Relaxed crystal structures

V4N5 (P63/mmc), relaxed in PBEsol:
{"group": "P6_3/mmc", "cell": {"a": 2.735, "c": 23.11}, "sites": [["V", "4f", "1/3", "2/3", 0.1932], ["V", "4f", "1/3", "2/3", 0.0804], ["N", "2b", 0, 0, 0.25], ["N", "4e", 0, 0, 0.1378], ["N", "4e", 0, 0, 0.0288]]}
